Relaxed crystal structures

GeO2 (I41/amd), relaxed in PBEsol:
{"group": "I4_1/amd", "origin": 1, "cell": {"a": 3.724, "c": 9.091}, "sites": [["Ge", "4a", 0, 0, 0], ["O", "8e", 0, 0, 0.2064]]}
